Relaxed structures: Pnma SrZnO2(001) on Pnma SrCO3(001)

3 cells of SrZnO2(001) on 2 of SrCO3(001), with [100] along [100]; the film is strained by +2.2% and +2.1% in the plane and −1.3% along its normal. The learned potential PET-MAD placed the film on the substrate, for up to three pairs of terminations. DFT then relaxed up to 6 Å on each side of the interface, with the rest of the substrate held and the rest of the film rigid, and the same atoms of each slab alone.

The interface (20 C, 108 O, 44 Sr and 24 Zn atoms), relaxed in r2SCAN+rVV10:
196
Lattice="0 5.9142 0 -10.2148 0 0 0 0 56" pbc="T T F"
O -6.387 0.753 6.89
O -1.279 0.753 6.89
Sr -8.938 1.605 7.13
Sr -3.83 1.605 7.13
O -7.508 3.472 7.739
O -5.261 3.467 7.742
O -2.401 3.472 7.739
O -0.154 3.467 7.742
C -6.385 0.563 8.148
C -1.278 0.563 8.148
C -6.385 3.491 8.36
C -1.278 3.491 8.36
O -7.493 0.512 8.816
O -5.275 0.505 8.813
O -2.386 0.512 8.816
O -0.167 0.505 8.813
O -6.386 3.569 9.655
O -1.278 3.569 9.655
Sr -8.938 4.474 9.697
Sr -3.831 4.474 9.697
Sr -6.383 1.447 11.086
Sr -1.276 1.447 11.086
O -8.938 2.358 11.125
O -3.831 2.358 11.125
O -10.056 5.388 11.905
O -7.82 5.388 11.905
O -4.949 5.388 11.905
O -2.712 5.388 11.905
C -8.938 2.432 12.407
C -3.831 2.432 12.407
C -8.938 5.389 12.556
C -3.831 5.389 12.556
O -10.056 2.431 13.057
O -7.82 2.431 13.057
O -4.949 2.431 13.057
O -2.712 2.431 13.057
O -8.938 5.327 13.845
O -3.831 5.327 13.845
Sr -6.384 4.395 13.88
Sr -1.277 4.395 13.88
O -6.384 0.587 15.322
O -1.277 0.587 15.322
Sr -8.938 1.519 15.286
Sr -3.831 1.519 15.286
O -7.503 3.483 16.109
O -5.266 3.483 16.109
O -2.395 3.483 16.109
O -0.158 3.483 16.109
C -6.384 0.525 16.611
C -1.277 0.525 16.611
C -6.384 3.482 16.759
C -1.277 3.482 16.759
O -7.503 0.526 17.261
O -5.266 0.526 17.261
O -2.395 0.526 17.261
O -0.158 0.526 17.261
O -6.384 3.544 18.048
O -1.277 3.544 18.048
Sr -8.938 4.476 18.083
Sr -3.831 4.476 18.083
Sr -6.384 1.438 19.49
Sr -1.277 1.438 19.49
O -8.938 2.37 19.525
O -3.831 2.37 19.525
O -10.056 5.388 20.312
O -7.82 5.388 20.312
O -4.949 5.388 20.312
O -2.712 5.388 20.312
C -8.938 2.432 20.814
C -3.831 2.432 20.814
C -8.938 5.389 20.962
C -3.831 5.389 20.962
O -10.056 2.431 21.464
O -7.82 2.431 21.464
O -4.949 2.431 21.464
O -2.712 2.431 21.464
Sr -6.368 4.388 22.247
O -8.933 5.29 22.246
O -3.836 5.293 22.24
Sr -1.295 4.387 22.302
O -6.451 0.782 23.357
O -1.303 0.597 23.658
Sr -8.944 1.512 23.679
Sr -3.874 1.467 23.69
C -6.395 0.186 24.51
O -2.46 3.438 24.531
O -0.242 3.393 24.47
O -5.298 5.508 24.808
C -1.317 0.549 24.959
O -7.163 3.084 24.975
C -1.336 3.341 25.174
O -7.426 0.165 25.255
O -0.204 0.495 25.59
O -2.449 0.597 25.562
C -6.612 2.731 26.084
O -5.347 2.51 26.186
Sr -8.978 4.493 26.155
O -1.295 3.27 26.446
Sr -3.749 4.604 26.391
O -7.367 2.629 27.155
O -5.466 5.269 28.155
O -2.289 5.305 28.307
O -8.971 5.245 28.374
Zn -7.159 4.87 28.947
Sr -5.601 1.802 28.954
Sr -2.135 1.77 29.015
Zn -0.557 4.903 28.965
Sr -8.911 1.768 29.069
Zn -3.919 4.937 29.24
O -0.465 3.305 30.133
O -3.865 3.242 30.154
O -7.229 3.354 30.217
O -7.226 0.464 30.445
O -0.49 0.454 30.462
O -3.882 0.431 30.584
Sr -8.967 4.803 31.548
Zn -7.237 1.961 31.687
Zn -3.877 1.972 31.714
Zn -0.466 1.963 31.678
Sr -5.603 4.803 31.695
Sr -2.141 4.799 31.667
O -8.968 2.339 32.632
O -5.567 2.353 32.7
O -2.157 2.36 32.668
O -7.27 5.132 33.588
O -3.865 5.132 33.588
O -0.46 5.132 33.588
Sr -7.269 2.596 34.601
Sr -3.864 2.596 34.601
Sr -0.459 2.596 34.601
Zn -8.972 5.46 34.578
Zn -5.567 5.46 34.578
Zn -2.162 5.46 34.578
O -8.972 1.056 35.822
O -5.567 1.056 35.822
O -2.162 1.056 35.822
O -8.972 4.013 36.006
O -5.567 4.013 36.006
O -2.162 4.013 36.006
Zn -8.972 2.503 37.249
Zn -5.567 2.503 37.249
Zn -2.162 2.503 37.249
Sr -7.269 5.553 37.226
Sr -3.864 5.553 37.226
Sr -0.46 5.553 37.226
O -7.269 2.175 38.24
O -3.865 2.175 38.24
O -0.46 2.175 38.24
O -8.972 5.274 39.173
O -5.567 5.274 39.173
O -2.162 5.274 39.173
Sr -8.972 1.896 40.187
Sr -5.567 1.896 40.187
Sr -2.162 1.896 40.187
Zn -7.269 4.947 40.164
Zn -3.864 4.947 40.164
Zn -0.459 4.947 40.164
O -7.269 3.437 41.407
O -3.864 3.437 41.407
O -0.459 3.437 41.407
O -7.269 0.48 41.591
O -3.865 0.48 41.591
O -0.46 0.48 41.591
Zn -7.269 1.99 42.834
Zn -3.865 1.99 42.834
Zn -0.46 1.99 42.834
Sr -8.972 4.854 42.812
Sr -5.567 4.854 42.812
Sr -2.162 4.854 42.812
O -8.972 2.317 43.825
O -5.567 2.317 43.825
O -2.162 2.317 43.825
O -7.268 5.126 44.736
O -3.863 5.126 44.736
O -0.458 5.126 44.736
Zn -8.971 5.522 45.68
Zn -5.566 5.522 45.68
Zn -2.161 5.522 45.68
Sr -7.269 2.693 45.825
Sr -3.864 2.693 45.825
Sr -0.459 2.693 45.825
O -8.973 1.124 46.876
O -5.568 1.124 46.876
O -2.163 1.124 46.876
O -8.972 4.183 47.247
O -5.567 4.183 47.247
O -2.162 4.183 47.247
Sr -7.269 5.799 48.216
Sr -3.864 5.799 48.216
Sr -0.459 5.799 48.216
Zn -8.971 2.65 48.517
Zn -5.566 2.65 48.517
Zn -2.161 2.65 48.517
O -7.268 2.162 49.134
O -3.863 2.162 49.134
O -0.458 2.162 49.134

The strained slab of Pnma SrZnO2(001) alone (48 O, 24 Sr and 24 Zn atoms), relaxed in r2SCAN+rVV10:
96
Lattice="0 5.9142 0 -10.2148 0 0 0 0 34.56" pbc="T T F"
O -8.979 5.319 6.849
O -5.574 5.32 6.848
O -2.169 5.32 6.848
Zn -7.276 4.819 7.465
Zn -3.871 4.82 7.465
Zn -0.467 4.819 7.465
Sr -8.979 1.665 7.773
Sr -5.574 1.665 7.773
Sr -2.169 1.665 7.773
O -7.277 3.273 8.73
O -3.872 3.273 8.73
O -0.467 3.273 8.73
O -7.276 0.419 9.112
O -3.871 0.419 9.112
O -0.466 0.419 9.112
Sr -8.979 4.762 10.174
Sr -5.574 4.762 10.174
Sr -2.169 4.763 10.174
Zn -7.276 1.93 10.312
Zn -3.871 1.93 10.312
Zn -0.466 1.93 10.312
O -8.979 2.35 11.245
O -5.574 2.35 11.245
O -2.169 2.35 11.245
O -7.277 5.146 12.162
O -3.872 5.146 12.162
O -0.467 5.146 12.162
Sr -7.277 2.61 13.175
Sr -3.872 2.61 13.175
Sr -0.467 2.61 13.175
Zn -8.979 5.474 13.152
Zn -5.574 5.474 13.152
Zn -2.169 5.474 13.152
O -8.979 1.07 14.396
O -5.574 1.07 14.396
O -2.169 1.07 14.396
O -8.979 4.027 14.58
O -5.574 4.027 14.58
O -2.169 4.027 14.58
Zn -8.979 2.517 15.823
Zn -5.574 2.517 15.823
Zn -2.17 2.517 15.823
Sr -7.277 5.566 15.8
Sr -3.872 5.566 15.8
Sr -0.467 5.566 15.8
O -7.277 2.189 16.814
O -3.872 2.189 16.814
O -0.467 2.189 16.814
O -8.979 5.288 17.747
O -5.574 5.288 17.747
O -2.169 5.288 17.747
Zn -7.277 4.961 18.738
Zn -3.872 4.961 18.738
Zn -0.467 4.961 18.738
Sr -8.979 1.91 18.761
Sr -5.574 1.91 18.761
Sr -2.17 1.91 18.761
O -7.277 3.451 19.981
O -3.872 3.451 19.981
O -0.467 3.451 19.981
O -7.277 0.494 20.165
O -3.872 0.494 20.165
O -0.467 0.494 20.165
Zn -7.277 2.004 21.409
Zn -3.872 2.004 21.409
Zn -0.467 2.004 21.409
Sr -8.979 4.867 21.386
Sr -5.574 4.867 21.386
Sr -2.17 4.867 21.386
O -8.979 2.331 22.399
O -5.574 2.331 22.399
O -2.169 2.331 22.399
O -7.275 5.14 23.31
O -3.871 5.14 23.31
O -0.466 5.14 23.31
Zn -8.978 5.536 24.254
Zn -5.573 5.536 24.254
Zn -2.168 5.536 24.254
Sr -7.276 2.707 24.399
Sr -3.871 2.707 24.399
Sr -0.466 2.707 24.399
O -8.981 1.138 25.45
O -5.576 1.138 25.45
O -2.171 1.138 25.45
O -8.98 4.197 25.821
O -5.575 4.197 25.821
O -2.17 4.197 25.821
Sr -7.277 5.813 26.79
Sr -3.872 5.813 26.79
Sr -0.467 5.813 26.79
Zn -8.978 2.664 27.091
Zn -5.573 2.664 27.091
Zn -2.168 2.664 27.091
O -7.275 2.175 27.708
O -3.871 2.175 27.708
O -0.466 2.175 27.708
